Relaxed surfaces of CrV2Si2Fe3 (Pn-3m)

Miller indices refer to the conventional cell with roughly a = 5.6 Å. A slab's termination, or an adsorbate's site, needn't be the most stable one. Unless it was free, the lattice is the bulk crystal's, which may come from another functional.

A (110) slab (6 Cr, 18 Fe, 12 Si and 12 V atoms, net moment 7.9 μB), relaxed in r2SCAN with the first 16 atoms held:
48
Lattice="5.6727 0 0 0 7.9449 0 0 0 24.5067" pbc="T T F"
V 2.839 1.868 11.267
Si 5.667 1.874 11.277
Cr 1.418 3.856 11.264
Fe 4.255 3.856 11.264
V 2.839 5.843 11.261
Si 5.667 5.837 11.252
Fe 1.418 7.828 11.264
Cr 4.255 7.828 11.264
Fe 1.418 1.83 13.25
Fe 4.255 1.83 13.25
Si 2.842 3.804 13.245
Fe 1.418 5.803 13.25
Fe 4.255 5.803 13.25
V 5.67 7.792 13.249
V 5.67 3.814 13.251
Si 2.842 7.801 13.255
Cr 4.25 3.898 7.236
Cr 1.408 7.854 7.185
V 2.834 1.907 7.291
Si 5.663 1.915 7.251
Fe 1.403 3.921 7.275
V 2.86 5.889 7.283
Si 5.639 5.889 7.308
Fe 4.306 7.886 7.301
Si 2.85 7.832 9.247
Fe 1.435 1.9 9.264
Fe 4.237 1.908 9.276
V 0.018 3.886 9.274
Si 2.85 3.914 9.281
Fe 1.429 5.881 9.269
Fe 4.242 5.863 9.286
V 5.659 7.853 9.278
V 2.837 1.797 15.244
Si 5.666 1.79 15.217
Fe 1.406 3.776 15.242
Fe 4.265 7.747 15.239
Cr 1.416 7.762 15.248
Cr 4.258 3.789 15.252
V 2.835 5.774 15.263
Si 5.672 5.779 15.255
Fe 1.439 1.75 17.248
Fe 4.235 1.803 17.209
V 5.659 3.761 17.184
V 0.014 7.741 17.181
Si 2.804 3.772 17.287
Fe 4.234 5.737 17.281
Fe 1.435 5.765 17.25
Si 2.873 7.732 17.27

A (111) slab (8 Cr, 24 Fe, 16 Si and 16 V atoms, net moment 13.2 μB), relaxed in r2SCAN with the first 24 atoms held:
64
Lattice="7.9449 0 0 3.8945 6.9249 0 0 0 26.7635" pbc="T T F"
Cr 4.011 2.346 11.35
Fe 7.984 2.346 11.35
Fe 5.959 5.809 11.35
Fe 9.931 5.809 11.35
Si 6.002 3.511 12.15
Si 4.038 0.047 12.17
Si 0.09 0.053 12.162
Si 2.02 3.496 12.17
Fe 2.064 1.207 12.977
Fe 6.037 1.207 12.977
Fe 4.011 4.67 12.977
Cr 7.984 4.67 12.977
V 4.047 2.367 13.787
V 8.026 2.366 13.789
V 5.996 5.836 13.789
V 9.971 5.832 13.794
Cr 0.117 0.068 14.603
Fe 4.089 0.068 14.603
Fe 2.064 3.531 14.603
Fe 6.037 3.531 14.603
Si 2.108 1.233 15.403
Si 6.071 1.219 15.424
Si 4.038 4.694 15.424
Si 8.035 4.7 15.416
V 0.03 0.017 7.331
V 4.012 0.047 7.342
V 2.008 3.474 7.342
V 5.968 3.491 7.334
Fe 2.007 1.174 8.137
Fe 5.993 1.193 8.149
Fe 3.977 4.639 8.149
Cr 7.937 4.642 8.149
Si 4.006 2.343 8.836
Si 7.956 2.351 8.876
Si 5.949 5.782 8.876
Si 9.905 5.793 8.853
Cr 0.043 0.025 9.672
Fe 4.009 0.03 9.711
Fe 1.992 3.479 9.711
Fe 5.98 3.498 9.733
V 2.05 1.199 10.549
V 5.986 1.193 10.551
V 3.974 4.633 10.551
V 7.967 4.66 10.552
Cr 4.081 2.387 16.22
Fe 8.072 2.383 16.211
Fe 6.035 5.868 16.211
Fe 10.014 5.857 16.218
V 4.139 0.089 17.033
V 6.053 3.541 17.039
V 2.106 3.564 17.033
V 0.146 0.086 17.06
Fe 6.118 1.27 17.917
Fe 4.106 4.709 17.917
Cr 8.051 4.709 17.922
Fe 2.163 1.265 17.95
Si 8.065 2.396 18.61
Si 6.042 5.856 18.61
Si 10.043 5.874 18.59
Si 4.133 2.417 18.666
Fe 4.135 0.094 19.347
Fe 2.109 3.558 19.347
Fe 6.096 3.565 19.369
Cr 0.173 0.101 19.673

A (210) slab (10 Cr, 30 Fe, 20 Si and 20 V atoms, net moment 11.7 μB), relaxed in r2SCAN with the first 32 atoms held:
80
Lattice="5.6727 0 0 0 12.6356 0 0 0 26.4306" pbc="T T F"
V 2.839 3.675 11.032
Si 5.667 3.673 11.021
Si 2.842 10.001 11.043
V 5.67 9.994 11.034
Fe 1.418 5.559 11.659
Cr 4.255 5.559 11.659
Fe 1.418 11.877 11.659
Fe 4.255 11.877 11.659
Si 2.842 1.116 12.275
V 5.67 1.123 12.283
V 2.839 7.442 12.286
Si 5.667 7.445 12.297
Fe 1.418 3.012 12.907
Fe 4.255 3.012 12.907
Cr 1.418 9.33 12.907
Fe 4.255 9.33 12.907
Si 2.842 4.908 13.54
V 5.67 4.901 13.532
V 2.839 11.218 13.529
Si 5.667 11.215 13.518
Fe 1.418 0.465 14.156
Cr 4.255 0.465 14.156
Fe 1.418 6.783 14.156
Fe 4.255 6.783 14.156
V 2.839 2.349 14.783
Si 5.667 2.351 14.794
Si 2.842 8.658 14.772
V 5.67 8.665 14.781
Cr 1.418 4.236 15.405
Fe 4.255 4.236 15.405
Fe 1.418 10.554 15.405
Fe 4.255 10.554 15.405
V 2.791 4.87 7.338
V 5.661 11.173 7.272
Si 2.791 11.274 7.291
Si 5.632 4.904 7.366
Cr 1.431 6.809 7.763
Fe 4.282 0.469 7.876
Fe 1.41 0.557 7.856
Fe 4.255 6.775 7.891
V 2.849 8.794 8.407
V 0.016 2.441 8.471
Si 2.894 2.423 8.527
Si 5.64 8.685 8.511
Cr 4.261 10.607 9.13
Fe 1.458 4.33 9.158
Fe 4.219 4.318 9.187
Fe 1.386 10.642 9.16
Si 2.837 6.216 9.752
V 5.661 6.197 9.78
V 2.834 12.53 9.762
Si 5.653 12.536 9.813
Cr 1.403 1.798 10.373
Fe 4.265 1.792 10.399
Fe 1.442 8.115 10.366
Fe 4.229 8.109 10.391
Si 5.668 6.119 16.019
V 2.833 6.137 16.061
Si 2.84 12.442 16.087
V 5.672 12.458 16.072
Fe 1.45 1.7 16.689
Fe 4.252 1.715 16.666
Fe 1.391 8 16.666
Cr 4.262 8.022 16.678
V 0.009 3.629 17.299
Si 2.894 3.616 17.266
V 2.846 9.896 17.254
Si 5.661 9.93 17.27
Fe 4.246 5.587 17.951
Fe 4.288 11.798 17.985
Fe 1.449 5.447 18.062
Cr 1.408 11.804 18.133
V 5.657 7.443 18.518
Si 5.611 1.138 18.576
V 2.807 1.17 18.609
Si 2.803 7.465 18.608
Fe 1.422 3.106 19.172
Fe 1.432 9.488 19.21
Fe 4.232 9.486 19.183
Cr 4.274 3.166 19.321

A (211) slab (10 Cr, 30 Fe, 20 Si and 20 V atoms, net moment 15.3 μB), relaxed in r2SCAN with the first 32 atoms held:
80
Lattice="8.0224 0 0 0 9.7622 0 0 0 24.8497" pbc="T T F"
Cr 0 2.314 10.709
Fe 4.011 2.314 10.709
Si 4.011 4.741 10.704
Si 0 4.754 10.695
Cr 0 7.195 10.709
Fe 4.011 7.195 10.709
V 0 9.632 10.713
V 4.011 9.64 10.708
Fe 2.006 0.666 11.852
Fe 6.017 0.666 11.852
V 2.01 3.105 11.851
V 6.012 3.105 11.851
Fe 2.006 5.547 11.852
Fe 6.017 5.547 11.852
Si 1.998 7.994 11.862
Si 6.024 7.994 11.862
Si 0 1.445 12.989
Si 4.011 1.457 12.981
Fe 0 3.899 12.995
Cr 4.011 3.899 12.995
V 0 6.343 12.993
V 4.011 6.336 12.999
Fe 0 8.78 12.995
Cr 4.011 8.78 12.995
Fe 2.006 2.25 14.138
Fe 6.017 2.25 14.138
Si 2.013 4.698 14.148
Si 6.009 4.698 14.148
Fe 2.006 7.131 14.138
Fe 6.017 7.131 14.138
V 2.001 9.571 14.137
V 6.021 9.571 14.137
Fe 2.013 2.164 7.184
Fe 6.01 2.164 7.184
Si 1.915 4.6 7.339
Si 6.108 4.6 7.339
Fe 1.986 7.006 7.379
Fe 6.036 7.006 7.379
V 1.969 9.477 7.357
V 6.053 9.477 7.357
Cr 4.011 0.698 8.329
V 0 3.094 8.317
V 4.011 3.116 8.306
Cr 4.011 5.52 8.327
Si 0 7.985 8.336
Si 4.011 7.995 8.274
Fe 0 0.716 8.362
Fe 0 5.574 8.413
Fe 2.007 8.838 9.538
Fe 6.016 8.838 9.538
Si 2.027 1.51 9.585
Si 5.996 1.51 9.585
Fe 2.015 3.93 9.619
Fe 6.007 3.93 9.619
V 1.998 6.355 9.594
V 6.024 6.355 9.594
Fe 4.011 5.527 15.231
Si 0 7.936 15.234
Cr 0 0.611 15.31
Fe 4.011 0.598 15.321
V 0 3.094 15.29
V 4.011 3.088 15.263
Cr 0 5.533 15.271
Si 4.011 7.91 15.296
V 1.967 6.279 16.443
V 6.055 6.279 16.443
Si 1.988 1.455 16.486
Si 6.035 1.455 16.486
Fe 1.997 3.849 16.481
Fe 6.026 3.849 16.481
Fe 1.959 8.744 16.493
Fe 6.063 8.744 16.493
Si 4.011 4.809 17.447
Fe 0 2.37 17.503
Si 0 4.742 17.542
V 0 9.674 17.508
V 4.011 9.691 17.497
Fe 0 7.15 17.61
Cr 4.011 2.413 17.744
Cr 4.011 7.245 17.756
